Relaxed structures from a DFT study of an adatom of Mg on free-standing monolayer 2H-WSe2

They can include metastable forms and reference structures, such as a clean host or a free molecule. Learned potentials proposed many of the starting structures, and made any amorphous part.

A slab (MgSe72W36, charge +2), relaxed in r2SCAN+rVV10:
109
Lattice="19.7951 0 0 -9.8975 17.143 0 0 0 19" pbc="T T F"
Se 9.898 1.907 7.04
Se 8.249 4.762 7.039
Se 11.546 4.762 7.039
Se -3.301 7.616 7.044
Se 3.301 7.616 7.044
Se 6.601 7.617 7.04
Se 9.898 7.618 7.039
Se 13.195 7.617 7.04
Se -4.952 10.475 7.044
Se -1.651 10.475 7.041
Se 1.651 10.475 7.041
Se 4.952 10.476 7.044
Se 0 13.335 7.041
Se -1.65 16.193 7.044
Se 1.651 16.193 7.044
Se 0 1.903 7.118
Se 3.304 1.907 7.074
Se 6.598 1.908 7.052
Se 13.197 1.908 7.052
Se 16.492 1.907 7.074
Se -1.654 4.753 7.068
Se 1.654 4.753 7.068
Se 4.952 4.76 7.052
Se 14.844 4.759 7.052
Se 0 7.61 7.05
Se 8.252 10.475 7.052
Se 11.544 10.475 7.052
Se -6.608 13.333 7.068
Se -3.307 13.338 7.05
Se 3.307 13.338 7.05
Se 6.608 13.333 7.068
Se 9.898 13.328 7.074
Se -8.249 16.191 7.118
Se -4.954 16.199 7.068
Se 4.954 16.199 7.068
Se 8.25 16.191 7.118
W 6.609 0.004 8.721
W 9.898 0.003 8.709
W 13.187 0.004 8.721
W 4.96 2.863 8.732
W 8.253 2.861 8.711
W 11.543 2.861 8.711
W 14.835 2.863 8.732
W 0 5.711 8.729
W 3.308 5.721 8.721
W 6.605 5.716 8.711
W 9.898 5.714 8.706
W 13.191 5.716 8.711
W 16.487 5.721 8.721
W -1.652 8.571 8.71
W 1.652 8.571 8.71
W 4.952 8.569 8.709
W 8.25 8.565 8.711
W 11.546 8.565 8.711
W 14.843 8.569 8.709
W -3.3 11.427 8.71
W 0 11.428 8.706
W 3.301 11.427 8.71
W 6.597 11.418 8.721
W 9.898 11.416 8.732
W 13.198 11.417 8.721
W -4.951 14.287 8.729
W -1.648 14.288 8.71
W 1.649 14.288 8.71
W 4.951 14.287 8.729
W 0 0 8.775
W 3.325 0.021 8.756
W 16.47 0.021 8.756
W 1.681 2.869 8.756
W 18.114 2.869 8.756
W 8.254 14.253 8.756
W 11.542 14.253 8.756
Se 3.335 1.925 10.419
Se 6.62 1.91 10.387
Se 9.898 1.907 10.377
Se 13.175 1.91 10.387
Se 16.46 1.925 10.419
Se 0 1.982 10.416
Se -1.666 4.797 10.4
Se 1.667 4.797 10.4
Se 4.964 4.778 10.387
Se 8.254 4.765 10.377
Se 11.542 4.765 10.377
Se 14.831 4.778 10.387
Se -3.303 7.63 10.38
Se 0 7.63 10.381
Se 3.304 7.63 10.38
Se 6.6 7.618 10.377
Se 9.898 7.612 10.377
Se 13.195 7.618 10.377
Se -4.941 10.466 10.38
Se -1.647 10.477 10.374
Se 1.648 10.477 10.374
Se 4.941 10.466 10.38
Se 8.242 10.455 10.387
Se 11.554 10.455 10.388
Se -6.576 13.301 10.4
Se -3.289 13.327 10.381
Se 0 13.331 10.374
Se 3.289 13.327 10.381
Se 6.576 13.301 10.4
Se 9.898 13.292 10.419
Se -8.18 16.151 10.416
Se -4.909 16.187 10.4
Se -1.637 16.189 10.38
Se 1.638 16.189 10.38
Se 4.91 16.187 10.4
Se 8.181 16.152 10.416
Mg 0 0 11.961

A slab (MgSe72W36, charge +2), relaxed in r2SCAN+rVV10:
109
Lattice="19.7951 0 0 -9.8975 17.143 0 0 0 19" pbc="T T F"
Se 0.006 1.902 7.036
Se 3.301 1.905 7.016
Se 6.599 1.906 7.007
Se 9.897 1.905 7.016
Se 13.191 1.902 7.036
Se -1.648 4.752 7.026
Se 1.652 4.761 7.014
Se 4.95 4.761 7.007
Se 8.247 4.761 7.007
Se 11.546 4.761 7.014
Se 14.846 4.752 7.026
Se -3.299 7.615 7.013
Se 0.002 7.618 7.014
Se 3.301 7.618 7.014
Se 6.599 7.618 7.016
Se 9.897 7.618 7.014
Se 13.195 7.618 7.014
Se -4.952 10.478 7.014
Se -1.646 10.478 7.013
Se 1.659 10.48 7.026
Se 4.954 10.472 7.036
Se 8.244 10.472 7.036
Se 11.539 10.48 7.026
Se -6.606 13.339 7.026
Se -3.299 13.335 7.014
Se 0.008 13.339 7.026
Se -8.247 16.197 7.036
Se -4.948 16.192 7.014
Se -1.649 16.192 7.014
Se 1.649 16.197 7.036
Se 16.496 1.892 7.053
Se 3.311 13.34 7.053
Se 6.599 13.327 7.087
Se 9.887 13.34 7.053
Se 4.944 16.194 7.087
Se 8.254 16.194 7.087
W 0.039 0.022 8.721
W 3.312 0.005 8.69
W 6.599 0.004 8.678
W 9.886 0.005 8.691
W 13.159 0.022 8.721
W 16.496 0.016 8.741
W -1.644 2.856 8.708
W 1.66 2.865 8.691
W 4.953 2.859 8.677
W 8.245 2.859 8.677
W 11.537 2.865 8.691
W 14.842 2.856 8.708
W -3.299 5.714 8.686
W 0.005 5.714 8.683
W 3.303 5.712 8.678
W 6.599 5.71 8.677
W 9.894 5.712 8.678
W 13.193 5.715 8.683
W -4.949 8.571 8.679
W -1.649 8.571 8.679
W 1.652 8.567 8.683
W 4.947 8.558 8.69
W 8.25 8.559 8.69
W 11.546 8.567 8.683
W -6.598 11.429 8.686
W -3.299 11.429 8.679
W 0.001 11.429 8.686
W 3.303 11.425 8.708
W 6.599 11.384 8.721
W 9.895 11.425 8.708
W -8.246 14.29 8.708
W -4.946 14.289 8.683
W -1.652 14.289 8.683
W 1.649 14.29 8.708
W 4.935 14.278 8.741
W 8.262 14.278 8.741
Se 6.599 1.908 10.345
Se 4.952 4.76 10.345
Se 8.246 4.76 10.345
Se -3.299 7.623 10.347
Se -0.001 7.62 10.348
Se 13.199 7.62 10.348
Se -4.945 10.474 10.347
Se -1.653 10.474 10.347
Se -3.299 13.331 10.348
Se 0.026 1.939 10.373
Se 3.315 1.914 10.353
Se 9.882 1.914 10.353
Se 13.171 1.939 10.373
Se 16.496 1.94 10.387
Se -1.644 4.777 10.357
Se 1.658 4.773 10.351
Se 11.539 4.773 10.351
Se 14.842 4.777 10.357
Se 3.294 7.607 10.351
Se 6.599 7.601 10.353
Se 9.903 7.607 10.351
Se 4.932 10.437 10.373
Se 8.265 10.437 10.373
Se 1.639 10.464 10.357
Se 11.559 10.464 10.357
Se -6.582 13.33 10.357
Se -0.015 13.33 10.357
Se 3.269 13.316 10.387
Se 6.599 13.281 10.391
Se 9.928 13.316 10.386
Se -8.205 16.196 10.373
Se -4.935 16.192 10.351
Se -1.663 16.192 10.351
Se 1.608 16.196 10.373
Se 4.904 16.216 10.392
Se 8.294 16.216 10.392
Mg 6.599 15.237 11.993

A slab (MgSe72W36), relaxed in r2SCAN+rVV10:
109
Lattice="19.7951 0 0 -9.8975 17.143 0 0 0 19" pbc="T T F"
Se -0.005 1.901 6.508
Se 3.3 1.904 6.492
Se 6.599 1.904 6.49
Se 9.897 1.904 6.49
Se 13.197 1.904 6.492
Se 16.502 1.902 6.508
Se -1.65 4.752 6.506
Se 1.649 4.763 6.492
Se 4.949 4.762 6.489
Se 8.248 4.762 6.487
Se 11.547 4.762 6.489
Se 14.847 4.763 6.492
Se -3.298 7.616 6.496
Se -0.002 7.615 6.496
Se 3.298 7.62 6.49
Se 6.598 7.62 6.487
Se 9.898 7.62 6.487
Se 13.198 7.621 6.49
Se -4.948 10.477 6.493
Se -1.649 10.475 6.495
Se 1.649 10.477 6.493
Se 4.947 10.478 6.49
Se 8.248 10.477 6.489
Se 11.548 10.478 6.49
Se -6.6 13.336 6.496
Se -3.3 13.334 6.495
Se 0.001 13.334 6.495
Se 3.302 13.337 6.496
Se 6.598 13.335 6.492
Se 9.899 13.334 6.492
Se -8.256 16.195 6.507
Se -4.953 16.192 6.497
Se -1.65 16.19 6.493
Se 1.653 16.192 6.496
Se 4.958 16.196 6.507
Se 8.249 16.198 6.508
W -0.002 0.002 8.182
W 3.299 0.004 8.164
W 6.599 0.001 8.158
W 9.897 0.001 8.157
W 13.198 0.004 8.164
W 16.499 0.002 8.182
W -1.649 2.854 8.182
W 1.656 2.861 8.153
W 4.951 2.858 8.155
W 8.248 2.858 8.154
W 11.545 2.858 8.155
W 14.84 2.861 8.153
W 0.002 5.712 8.164
W 3.301 5.716 8.155
W 6.599 5.715 8.152
W 9.897 5.715 8.152
W 13.195 5.717 8.155
W 16.493 5.712 8.164
W -4.949 8.571 8.158
W -1.65 8.571 8.161
W 1.65 8.571 8.157
W 4.949 8.572 8.154
W 8.248 8.572 8.152
W 11.547 8.572 8.154
W -6.599 11.429 8.158
W -3.299 11.429 8.159
W 0 11.429 8.159
W 3.299 11.429 8.158
W 6.598 11.427 8.155
W 9.898 11.427 8.155
W -4.949 14.286 8.161
W -1.649 14.287 8.159
W 1.651 14.287 8.161
W 4.952 14.285 8.164
W 8.249 14.28 8.154
W 11.545 14.285 8.164
Se 0.012 1.911 9.841
Se 3.305 1.911 9.825
Se 6.6 1.907 9.821
Se 9.896 1.907 9.821
Se 13.192 1.911 9.825
Se 16.485 1.912 9.841
Se -1.65 4.769 9.838
Se 1.657 4.764 9.825
Se 4.952 4.764 9.818
Se 8.248 4.764 9.818
Se 11.544 4.764 9.818
Se 14.838 4.764 9.825
Se -3.301 7.62 9.825
Se 0.002 7.62 9.825
Se 3.301 7.62 9.821
Se 6.6 7.619 9.818
Se 9.896 7.619 9.818
Se 13.194 7.62 9.821
Se -4.95 10.476 9.823
Se -1.649 10.477 9.825
Se 1.65 10.476 9.823
Se 4.949 10.475 9.82
Se 8.248 10.474 9.819
Se 11.546 10.474 9.821
Se -6.598 13.331 9.826
Se -3.298 13.334 9.825
Se 0 13.334 9.825
Se 3.3 13.332 9.825
Se 6.601 13.327 9.825
Se 9.896 13.327 9.825
Se -8.241 16.187 9.838
Se -4.947 16.192 9.825
Se -1.65 16.192 9.823
Se 1.648 16.193 9.825
Se 4.943 16.188 9.837
Se 8.248 16.178 9.841
Mg 18.145 0.947 12.513

A slab (MgSe72W36, net moment 2 μB), relaxed in r2SCAN+rVV10:
109
Lattice="19.7951 0 0 -9.8975 17.143 0 0 0 19" pbc="T T F"
Se 3.305 1.909 6.916
Se 6.6 1.907 6.909
Se 9.898 1.907 6.901
Se 13.195 1.907 6.909
Se 16.491 1.909 6.916
Se -1.652 4.759 6.918
Se 1.653 4.759 6.917
Se 4.951 4.764 6.909
Se 8.249 4.764 6.9
Se 11.547 4.764 6.9
Se 14.845 4.764 6.909
Se -3.299 7.62 6.903
Se 0 7.617 6.907
Se 3.3 7.62 6.903
Se 6.6 7.62 6.901
Se 9.898 7.62 6.9
Se 13.196 7.62 6.901
Se -4.949 10.477 6.903
Se -1.65 10.477 6.902
Se 1.651 10.477 6.902
Se 4.949 10.477 6.903
Se 8.249 10.475 6.908
Se 11.547 10.475 6.908
Se -6.604 13.334 6.918
Se -3.302 13.336 6.907
Se 0 13.335 6.902
Se 3.303 13.336 6.907
Se 6.604 13.334 6.918
Se 9.898 13.329 6.916
Se -4.951 16.197 6.917
Se -1.649 16.192 6.903
Se 1.65 16.192 6.903
Se 4.951 16.197 6.917
Se 0 1.903 6.954
Se -8.25 16.193 6.953
Se 8.25 16.193 6.953
W 0 0 8.614
W 3.321 0.023 8.591
W 6.606 0.002 8.572
W 9.898 0.003 8.566
W 13.189 0.002 8.572
W 16.475 0.023 8.591
W 1.68 2.866 8.591
W 4.955 2.862 8.577
W 8.253 2.862 8.566
W 11.543 2.862 8.566
W 14.841 2.862 8.577
W 18.116 2.866 8.591
W -3.303 5.722 8.572
W 0 5.716 8.577
W 3.304 5.722 8.572
W 6.604 5.718 8.566
W 9.898 5.715 8.564
W 13.192 5.718 8.566
W -4.95 8.572 8.566
W -1.65 8.574 8.567
W 1.651 8.574 8.567
W 4.951 8.572 8.566
W 8.249 8.567 8.566
W 11.547 8.567 8.566
W -6.595 11.422 8.572
W -3.298 11.428 8.567
W 0 11.43 8.565
W 3.299 11.428 8.567
W 6.595 11.422 8.572
W 9.898 11.423 8.577
W -4.947 14.287 8.577
W -1.648 14.287 8.567
W 1.649 14.287 8.567
W 4.948 14.287 8.577
W 8.257 14.258 8.591
W 11.538 14.258 8.591
Se 6.612 1.909 10.234
Se 9.898 1.908 10.23
Se 13.184 1.909 10.234
Se 0 1.958 10.249
Se -1.66 4.783 10.242
Se 1.661 4.783 10.242
Se 4.959 4.773 10.234
Se 8.252 4.765 10.23
Se 11.544 4.765 10.23
Se 14.837 4.773 10.234
Se -3.301 7.627 10.232
Se 0 7.627 10.232
Se 3.302 7.627 10.232
Se 6.6 7.62 10.23
Se 9.898 7.617 10.23
Se 13.196 7.62 10.23
Se -4.943 10.472 10.232
Se -1.648 10.478 10.229
Se 1.649 10.478 10.229
Se 4.944 10.472 10.232
Se 8.244 10.464 10.234
Se 11.552 10.464 10.234
Se -6.586 13.316 10.242
Se -3.292 13.331 10.232
Se 0 13.334 10.229
Se 3.293 13.331 10.232
Se 6.587 13.316 10.242
Se -8.202 16.166 10.25
Se -4.926 16.191 10.242
Se -1.642 16.19 10.232
Se 1.643 16.19 10.232
Se 4.927 16.191 10.242
Se 8.202 16.166 10.25
Se 3.325 1.92 10.26
Se 16.471 1.921 10.26
Se 9.898 13.305 10.26
Mg 0.001 0.001 12.1

A slab (MgSe72W36, charge +1, net moment 1 μB), relaxed in r2SCAN+rVV10:
109
Lattice="19.7951 0 0 -9.8975 17.143 0 0 0 19" pbc="T T F"
Se 0.001 1.898 6.913
Se 3.302 1.906 6.884
Se 6.599 1.906 6.872
Se 9.899 1.906 6.866
Se 13.198 1.907 6.872
Se 16.495 1.906 6.885
Se -1.652 4.754 6.882
Se 1.652 4.754 6.882
Se 4.951 4.76 6.872
Se 8.249 4.762 6.864
Se 11.547 4.762 6.865
Se 14.845 4.761 6.872
Se -3.3 7.617 6.868
Se 0 7.612 6.872
Se 3.3 7.617 6.868
Se 6.599 7.618 6.865
Se 9.897 7.618 6.865
Se 13.195 7.619 6.866
Se -4.951 10.477 6.868
Se -1.651 10.476 6.867
Se 1.651 10.476 6.867
Se 4.951 10.476 6.868
Se 8.249 10.475 6.872
Se 11.545 10.475 6.872
Se -6.605 13.334 6.882
Se -3.304 13.337 6.872
Se 0.001 13.335 6.867
Se 3.305 13.337 6.872
Se 6.606 13.335 6.882
Se 9.898 13.329 6.885
Se -8.252 16.192 6.913
Se -4.953 16.196 6.882
Se -1.649 16.193 6.868
Se 1.652 16.193 6.868
Se 4.955 16.197 6.883
Se 8.254 16.193 6.913
W 6.604 0.003 8.54
W 9.899 0.002 8.533
W 13.193 0.003 8.54
W 4.956 2.86 8.545
W 8.251 2.859 8.533
W 11.546 2.86 8.533
W 14.841 2.861 8.545
W 0 5.71 8.545
W 3.305 5.716 8.54
W 6.602 5.715 8.533
W 9.898 5.714 8.53
W 13.194 5.716 8.533
W 16.491 5.717 8.54
W -1.651 8.571 8.534
W 1.651 8.57 8.533
W 4.95 8.57 8.532
W 8.249 8.567 8.533
W 11.546 8.568 8.533
W 14.845 8.571 8.533
W -3.301 11.428 8.534
W 0 11.429 8.531
W 3.3 11.428 8.534
W 6.598 11.422 8.54
W 9.897 11.42 8.545
W 13.196 11.423 8.54
W -4.951 14.287 8.545
W -1.649 14.288 8.534
W 1.65 14.288 8.534
W 4.952 14.288 8.545
W 3.313 0.015 8.559
W 16.484 0.015 8.56
W 1.671 2.86 8.559
W 18.127 2.861 8.56
W 8.255 14.266 8.56
W 11.541 14.265 8.559
W -9.897 17.141 8.581
Se 0.001 1.945 10.228
Se 3.324 1.917 10.227
Se 6.611 1.908 10.205
Se 9.899 1.906 10.199
Se 13.186 1.909 10.206
Se 16.474 1.918 10.227
Se -1.659 4.779 10.213
Se 1.659 4.778 10.213
Se 4.958 4.77 10.205
Se 8.252 4.763 10.198
Se 11.544 4.764 10.199
Se 14.838 4.771 10.205
Se -3.302 7.625 10.201
Se 0 7.623 10.201
Se 3.302 7.624 10.201
Se 6.599 7.618 10.199
Se 9.897 7.615 10.199
Se 13.195 7.619 10.199
Se -4.946 10.472 10.201
Se -1.649 10.477 10.198
Se 1.649 10.476 10.198
Se 4.945 10.471 10.201
Se 8.245 10.463 10.205
Se 11.549 10.464 10.205
Se -6.588 13.317 10.213
Se -3.295 13.332 10.202
Se 0.001 13.333 10.198
Se 3.296 13.331 10.202
Se 6.589 13.316 10.213
Se 9.898 13.306 10.227
Se -8.21 16.168 10.227
Se -4.928 16.19 10.213
Se -1.643 16.191 10.201
Se 1.645 16.191 10.201
Se 4.931 16.19 10.213
Se 8.213 16.168 10.228
Mg -9.894 17.139 12.136

A slab (MgSe72W36, charge +1, net moment 1 μB), relaxed in r2SCAN+rVV10:
109
Lattice="19.7951 0 0 -9.8975 17.143 0 0 0 19" pbc="T T F"
Se 3.3 1.907 6.836
Se 6.599 1.905 6.825
Se 9.899 1.905 6.826
Se 13.197 1.907 6.837
Se -1.649 4.754 6.848
Se 1.652 4.76 6.837
Se 4.949 4.762 6.826
Se 8.248 4.762 6.821
Se 11.547 4.762 6.826
Se 14.844 4.761 6.837
Se -3.299 7.613 6.833
Se 0.001 7.613 6.833
Se 3.3 7.618 6.825
Se 6.599 7.619 6.821
Se 9.897 7.619 6.821
Se 13.196 7.619 6.825
Se -4.949 10.475 6.826
Se -1.649 10.474 6.826
Se 1.651 10.476 6.826
Se 4.95 10.476 6.826
Se 8.248 10.476 6.826
Se 11.547 10.476 6.825
Se -6.602 13.335 6.832
Se -3.3 13.335 6.826
Se 0.003 13.335 6.826
Se 3.305 13.337 6.833
Se 6.601 13.332 6.837
Se 9.896 13.331 6.837
Se -8.254 16.194 6.848
Se -4.953 16.194 6.833
Se -1.649 16.192 6.826
Se 1.656 16.194 6.834
Se 4.957 16.194 6.85
Se 0.002 1.905 6.865
Se 16.495 1.906 6.865
Se 8.249 16.189 6.865
W 3.3 0.004 8.507
W 6.6 0.002 8.493
W 9.897 0.002 8.493
W 13.198 0.004 8.508
W -1.648 2.866 8.526
W 1.671 2.868 8.51
W 4.955 2.859 8.496
W 8.248 2.859 8.489
W 11.542 2.859 8.496
W 14.827 2.869 8.51
W 0.004 5.713 8.506
W 3.305 5.718 8.496
W 6.601 5.715 8.488
W 9.896 5.715 8.488
W 13.192 5.718 8.496
W 16.493 5.712 8.506
W -1.649 8.571 8.495
W 1.652 8.571 8.493
W 4.951 8.57 8.489
W 8.248 8.569 8.488
W 11.545 8.57 8.489
W 14.844 8.571 8.493
W -3.299 11.428 8.49
W 0.001 11.428 8.491
W 3.301 11.427 8.493
W 6.598 11.422 8.497
W 9.899 11.421 8.496
W 13.196 11.426 8.493
W -4.948 14.285 8.495
W -1.649 14.286 8.491
W 1.651 14.286 8.496
W 4.953 14.284 8.508
W 8.249 14.263 8.51
W 11.546 14.283 8.507
W -9.889 17.138 8.526
W 6.593 17.139 8.527
Se 0.021 1.915 10.182
Se 3.321 1.909 10.172
Se 6.606 1.906 10.159
Se 9.891 1.906 10.159
Se 13.176 1.909 10.172
Se 16.478 1.917 10.181
Se -1.649 4.781 10.181
Se 1.664 4.778 10.171
Se 4.958 4.766 10.159
Se 8.248 4.764 10.155
Se 11.539 4.767 10.159
Se 14.832 4.779 10.172
Se -3.302 7.626 10.162
Se 0.003 7.626 10.162
Se 3.304 7.624 10.159
Se 6.6 7.618 10.155
Se 9.896 7.618 10.155
Se 13.192 7.624 10.159
Se -4.947 10.476 10.157
Se -1.649 10.478 10.157
Se 1.649 10.476 10.157
Se 4.947 10.47 10.159
Se 8.248 10.466 10.16
Se 11.55 10.469 10.159
Se -6.592 13.326 10.163
Se -3.296 13.332 10.157
Se -0.001 13.332 10.157
Se 3.295 13.327 10.163
Se 6.593 13.313 10.172
Se 9.906 13.312 10.172
Se -8.23 16.18 10.181
Se -4.94 16.189 10.162
Se -1.649 16.19 10.157
Se 1.643 16.19 10.163
Se 4.934 16.181 10.182
Se 8.249 16.168 10.182
Mg 18.145 0.953 12.179

A slab (MgSe72W36, charge +1, net moment 1 μB), relaxed in HSE06:
109
Lattice="19.7233 0 0 -9.8616 17.0809 0 0 0 19" pbc="T T F"
Se 0.003 1.899 6.838
Se 3.289 1.901 6.815
Se 6.575 1.899 6.806
Se 9.861 1.898 6.806
Se 13.148 1.901 6.815
Se 16.434 1.9 6.838
Se -1.643 4.739 6.823
Se 1.647 4.744 6.815
Se 4.932 4.745 6.807
Se 8.218 4.745 6.804
Se 11.504 4.745 6.807
Se 14.789 4.745 6.815
Se -3.288 7.588 6.812
Se 0.001 7.587 6.812
Se 3.288 7.592 6.807
Se 6.575 7.591 6.804
Se 9.861 7.591 6.803
Se 13.148 7.592 6.806
Se -4.931 10.438 6.807
Se -1.643 10.437 6.807
Se 1.644 10.438 6.807
Se 4.931 10.437 6.807
Se 8.218 10.437 6.807
Se 11.505 10.437 6.806
Se -6.578 13.286 6.812
Se -3.288 13.286 6.807
Se 0.002 13.286 6.807
Se 3.291 13.287 6.812
Se 6.577 13.282 6.815
Se 9.86 13.282 6.815
Se -8.222 16.134 6.823
Se -4.934 16.134 6.812
Se -1.643 16.133 6.807
Se 1.647 16.134 6.812
Se 4.936 16.134 6.823
Se 8.219 16.129 6.837
W 3.288 0.004 8.48
W 6.576 0.002 8.47
W 9.861 0.002 8.47
W 13.149 0.003 8.48
W 4.937 2.849 8.473
W 8.218 2.849 8.468
W 11.5 2.849 8.473
W -1.643 2.855 8.495
W 1.663 2.857 8.483
W 14.774 2.858 8.483
W 0.003 5.693 8.48
W 3.292 5.697 8.473
W 6.577 5.695 8.467
W 9.86 5.695 8.467
W 13.144 5.698 8.473
W 16.433 5.693 8.48
W -4.933 8.541 8.47
W -1.643 8.54 8.472
W 1.646 8.541 8.47
W 4.933 8.539 8.468
W 8.218 8.538 8.467
W 11.504 8.539 8.468
W -6.575 11.385 8.47
W -3.287 11.387 8.469
W 0.001 11.387 8.469
W 3.288 11.385 8.47
W 6.574 11.381 8.473
W 9.863 11.381 8.473
W -4.931 14.234 8.472
W -1.643 14.234 8.469
W 1.644 14.234 8.472
W 4.934 14.232 8.48
W 8.218 14.213 8.483
W 11.503 14.231 8.48
W -9.854 17.077 8.495
W 6.568 17.077 8.495
Se 0.016 1.906 10.146
Se 3.307 1.901 10.142
Se 6.581 1.899 10.133
Se 9.856 1.899 10.133
Se 13.13 1.902 10.142
Se 16.421 1.907 10.145
Se 4.938 4.749 10.133
Se 8.218 4.746 10.13
Se 11.498 4.749 10.133
Se -1.644 4.762 10.149
Se 1.657 4.76 10.142
Se 14.78 4.76 10.142
Se -3.29 7.598 10.135
Se 0.003 7.598 10.135
Se 3.291 7.596 10.133
Se 6.576 7.591 10.13
Se 9.861 7.591 10.13
Se 13.145 7.596 10.133
Se -4.93 10.439 10.132
Se -1.643 10.44 10.131
Se 1.643 10.439 10.132
Se 4.929 10.433 10.133
Se 8.218 10.43 10.133
Se 11.508 10.432 10.133
Se -6.57 13.279 10.135
Se -3.285 13.284 10.131
Se -0.001 13.284 10.131
Se 3.283 13.28 10.135
Se 6.568 13.266 10.142
Se 9.869 13.266 10.142
Se -8.202 16.123 10.149
Se -4.924 16.131 10.135
Se -1.643 16.131 10.132
Se 1.637 16.131 10.135
Se 4.916 16.123 10.148
Se 8.219 16.114 10.146
Mg 18.072 0.95 12.197

A slab (MgSe72W36), relaxed in HSE06:
109
Lattice="19.7233 0 0 -9.8616 17.0809 0 0 0 19" pbc="T T F"
Se -0.003 1.896 6.244
Se 3.287 1.897 6.235
Se 6.575 1.897 6.234
Se 9.862 1.897 6.234
Se 13.149 1.897 6.235
Se 16.44 1.896 6.244
Se -1.643 4.739 6.242
Se 1.643 4.745 6.235
Se 4.931 4.744 6.233
Se 8.218 4.744 6.232
Se 11.506 4.744 6.233
Se 14.793 4.745 6.235
Se -3.286 7.59 6.237
Se 0 7.589 6.237
Se 3.287 7.592 6.234
Se 6.574 7.591 6.232
Se 9.862 7.592 6.232
Se 13.15 7.592 6.234
Se -4.93 10.438 6.235
Se -1.643 10.438 6.236
Se 1.644 10.438 6.235
Se 4.93 10.439 6.234
Se 8.218 10.438 6.233
Se 11.506 10.439 6.234
Se -6.575 13.286 6.237
Se -3.287 13.285 6.236
Se 0.001 13.285 6.236
Se 3.289 13.286 6.237
Se 6.574 13.286 6.235
Se 9.862 13.285 6.235
Se -8.222 16.134 6.242
Se -4.932 16.132 6.237
Se -1.643 16.131 6.235
Se 1.646 16.132 6.237
Se 4.936 16.134 6.242
Se 8.218 16.136 6.244
W -0.001 0.001 7.909
W 3.287 0.001 7.9
W 6.575 0 7.896
W 9.862 0 7.896
W 13.149 0.001 7.9
W 16.437 0.001 7.909
W -1.643 2.845 7.909
W 1.646 2.848 7.896
W 4.932 2.847 7.895
W 8.218 2.847 7.895
W 11.504 2.847 7.895
W 14.79 2.848 7.896
W -3.288 5.693 7.9
W 0.001 5.693 7.9
W 3.288 5.694 7.895
W 6.575 5.694 7.894
W 9.862 5.694 7.894
W 13.148 5.694 7.895
W -4.931 8.54 7.896
W -1.643 8.54 7.898
W 1.644 8.54 7.896
W 4.931 8.54 7.895
W 8.218 8.54 7.894
W 11.505 8.54 7.895
W -6.574 11.387 7.896
W -3.287 11.387 7.897
W 0 11.387 7.897
W 3.288 11.387 7.896
W 6.574 11.386 7.895
W 9.862 11.386 7.895
W -8.219 14.233 7.9
W -4.931 14.234 7.898
W -1.643 14.234 7.897
W 1.644 14.234 7.898
W 4.932 14.233 7.9
W 8.218 14.231 7.896
Se 0.006 1.901 9.567
Se 3.29 1.9 9.559
Se 6.576 1.899 9.557
Se 9.861 1.899 9.557
Se 13.146 1.9 9.559
Se 16.431 1.901 9.567
Se -1.643 4.749 9.566
Se 1.647 4.746 9.559
Se 4.933 4.745 9.556
Se 8.218 4.745 9.555
Se 11.504 4.745 9.556
Se 14.789 4.746 9.559
Se -3.288 7.592 9.559
Se 0.001 7.592 9.559
Se 3.289 7.592 9.557
Se 6.575 7.591 9.555
Se 9.861 7.591 9.555
Se 13.148 7.592 9.557
Se -4.931 10.438 9.558
Se -1.643 10.438 9.559
Se 1.644 10.438 9.558
Se 4.931 10.437 9.557
Se 8.218 10.436 9.556
Se 11.505 10.437 9.557
Se -6.574 13.284 9.559
Se -3.287 13.285 9.559
Se 0 13.285 9.559
Se 3.287 13.284 9.559
Se 6.575 13.281 9.559
Se 9.861 13.281 9.559
Se -8.214 16.13 9.566
Se -4.929 16.132 9.559
Se -1.643 16.132 9.558
Se 1.643 16.132 9.559
Se 4.928 16.13 9.566
Se 8.218 16.125 9.567
Mg 18.072 0.944 12.768
